Relaxed point defects in Li2CdSiSe4 (Pnma)

Each is one defect in a periodic cell, named by the atoms that it adds and removes. Nearby atoms may have rearranged, and its site needn't be the most stable one. Unless it was free, the lattice is the bulk crystal's, which may come from another functional.

Ag in place of one Cd atom (AgCd7Li16Se32Si8, charge -1), relaxed in r2SCAN:
64
Lattice="0 8.1163 -6.7023 0 8.1163 6.7023 14.5972 0 0" pbc="T T T"
Li 9.665 8.128 -5.477
Se 4.835 8.308 -5.372
Se 0.857 10.143 -4.788
Cd 13.573 6.092 -4.705
Se 12.118 8.347 -4.689
Li 2.412 8.106 -4.605
Si 5.962 10.152 -4.618
Se 8.784 6.086 -4.398
Se 5.871 10.129 -2.32
Li 12.201 4.048 -2.096
Si 8.594 6.085 -2.113
Li 12.19 8.13 -2.097
Li 12.203 12.162 -2.115
Se 2.483 4.287 -2.014
Se 2.492 7.885 -2.011
Cd 1.034 10.136 -1.998
Se 2.47 12.401 -2.017
Se 13.74 6.093 -1.92
Se 6.446 6.079 -1.544
Se 6.495 14.197 -1.363
Cd 8.286 2.031 -1.339
Se 9.774 4.276 -1.336
Si 1.3 6.089 -1.261
Se 9.761 7.9 -1.337
Cd 8.285 10.152 -1.342
Li 4.952 12.187 -1.259
Se 9.79 12.386 -1.344
Si 1.294 14.205 -1.268
Li 4.957 4.07 -1.184
Li 4.974 8.094 -1.189
Se 13.212 2.026 -1.031
Se 13.21 10.147 -1.032
Se 1.385 6.088 1.026
Se 1.39 14.207 1.022
Li 9.671 12.166 1.222
Si 13.302 2.032 1.259
Li 9.608 4.087 1.253
Ag 6.268 6.084 1.304
Li 9.603 8.093 1.252
Se 4.827 8.344 1.349
Si 13.3 10.143 1.258
Se 4.826 11.981 1.336
Se 8.133 2.02 1.442
Se 4.819 3.83 1.354
Se 8.133 10.167 1.437
Cd 6.333 14.201 1.414
Se 0.856 10.141 1.914
Se 12.113 3.833 1.998
Cd 13.564 6.092 1.992
Se 12.104 8.345 1.996
Se 12.125 11.948 2.014
Li 2.419 4.063 2.086
Li 2.425 8.113 2.078
Si 5.963 10.14 2.083
Li 2.401 12.185 2.094
Se 8.679 6.089 2.331
Se 5.874 10.162 4.38
Si 8.616 6.086 4.578
Li 12.193 8.134 4.586
Se 2.48 7.887 4.683
Cd 1.036 10.145 4.705
Se 13.734 6.094 4.783
Se 9.781 7.906 5.363
Li 4.962 8.099 5.437

Ag in place of one Cd atom (AgCd7Li16Se32Si8, charge +1), relaxed in r2SCAN:
64
Lattice="0 8.1163 -6.7023 0 8.1163 6.7023 14.5972 0 0" pbc="T T T"
Se 4.812 8.349 -5.551
Li 9.57 7.994 -5.337
Cd 5.866 6.087 -4.827
Cd 13.616 6.089 -4.756
Se 0.836 10.109 -4.773
Se 12.089 8.302 -4.745
Li 2.377 8.116 -4.628
Si 6.003 10.108 -4.639
Se 8.369 6.071 -4.141
Se 5.893 9.974 -2.36
Li 12.292 4.067 -2.163
Li 12.301 8.118 -2.174
Se 2.458 12.396 -2.053
Se 2.516 4.283 -2.039
Se 13.786 6.093 -1.977
Se 2.52 7.893 -2.031
Cd 1.01 10.136 -1.995
Li 12.188 12.181 -1.983
Si 8.657 6.091 -1.866
Li 4.957 12.163 -1.549
Cd 8.286 2.083 -1.37
Cd 8.295 10.096 -1.367
Se 9.866 4.255 -1.319
Si 1.326 6.088 -1.292
Se 9.872 7.925 -1.329
Se 9.631 12.429 -1.293
Si 1.309 14.204 -1.267
Li 4.865 4.11 -1.085
Li 4.869 8.076 -1.1
Se 13.19 2.061 -1.012
Se 13.192 10.123 -1.014
Se 6.562 6.099 -0.922
Se 1.401 6.079 0.994
Se 1.445 14.195 1.013
Se 4.825 11.936 1.123
Li 9.788 3.893 1.225
Li 9.785 8.23 1.218
Si 13.284 2.015 1.271
Si 13.286 10.152 1.269
Se 8.152 1.982 1.414
Se 4.855 3.838 1.432
Se 4.841 8.344 1.422
Se 8.16 10.159 1.423
Li 9.58 12.26 1.398
Ag 6.468 6.123 1.678
Se 0.838 10.161 1.931
Cd 13.595 6.085 2.021
Se 12.102 11.983 1.966
Se 12.146 3.811 2.102
Li 2.34 4.04 2.067
Se 9.021 6.06 2.14
Li 2.335 8.109 2.087
Se 12.142 8.356 2.088
Si 6.008 10.187 2.057
Li 2.39 12.153 2.06
Se 6.386 6.114 4.266
Se 5.884 10.337 4.336
Si 8.682 6.089 4.386
Se 2.467 7.897 4.663
Li 12.19 8.13 4.696
Cd 1.01 10.154 4.71
Se 13.745 6.097 4.808
Li 4.949 8.163 5.207
Se 9.64 7.875 5.382

Ag in place of one Cd atom (AgCd7Li16Se32Si8, atomic moments summing to 0.7 μB), loosely relaxed in r2SCAN:
64
Lattice="0 8.1163 -6.7023 0 8.1163 6.7023 14.5972 0 0" pbc="T T T"
Se 4.826 8.325 -5.493
Li 9.587 8.044 -5.405
Cd 5.985 6.087 -4.831
Cd 13.597 6.089 -4.751
Se 0.849 10.105 -4.782
Se 12.096 8.312 -4.736
Li 2.4 8.101 -4.618
Si 5.98 10.133 -4.626
Se 8.506 6.079 -4.255
Se 5.874 10.017 -2.339
Li 12.261 8.126 -2.156
Li 12.267 4.058 -2.148
Se 2.508 4.283 -2.028
Si 8.625 6.088 -1.959
Se 13.774 6.095 -1.966
Se 2.515 7.889 -2.02
Cd 1.028 10.137 -1.999
Li 12.168 12.172 -2.033
Se 2.468 12.398 -2.043
Cd 8.277 2.07 -1.361
Se 9.84 4.257 -1.351
Se 9.836 7.922 -1.354
Cd 8.283 10.115 -1.353
Li 4.985 12.193 -1.438
Si 1.318 6.087 -1.281
Se 9.676 12.415 -1.301
Si 1.302 14.203 -1.276
Li 4.907 4.116 -1.105
Se 6.552 6.088 -1.068
Li 4.916 8.064 -1.115
Se 13.208 2.042 -1.026
Se 13.207 10.136 -1.027
Se 1.385 6.08 1.007
Se 1.422 14.197 1.01
Li 9.735 3.951 1.209
Li 9.726 8.195 1.206
Se 4.829 11.967 1.195
Si 13.295 2.013 1.261
Si 13.296 10.154 1.26
Li 9.595 12.228 1.318
Se 8.137 2.003 1.426
Se 4.829 3.832 1.413
Se 4.824 8.351 1.404
Se 8.14 10.158 1.436
Ag 6.392 6.108 1.737
Se 0.849 10.162 1.92
Cd 13.57 6.087 2.007
Se 12.13 8.36 2.045
Se 12.107 11.974 1.974
Se 12.137 3.808 2.056
Li 2.368 4.038 2.066
Li 2.368 8.115 2.08
Si 5.979 10.163 2.073
Li 2.402 12.171 2.072
Se 8.997 6.072 2.189
Si 8.662 6.089 4.421
Se 5.865 10.284 4.359
Se 6.387 6.098 4.496
Se 2.478 7.89 4.668
Li 12.167 8.132 4.654
Cd 1.029 10.147 4.704
Se 13.736 6.096 4.795
Li 4.988 8.114 5.291
Se 9.675 7.888 5.384
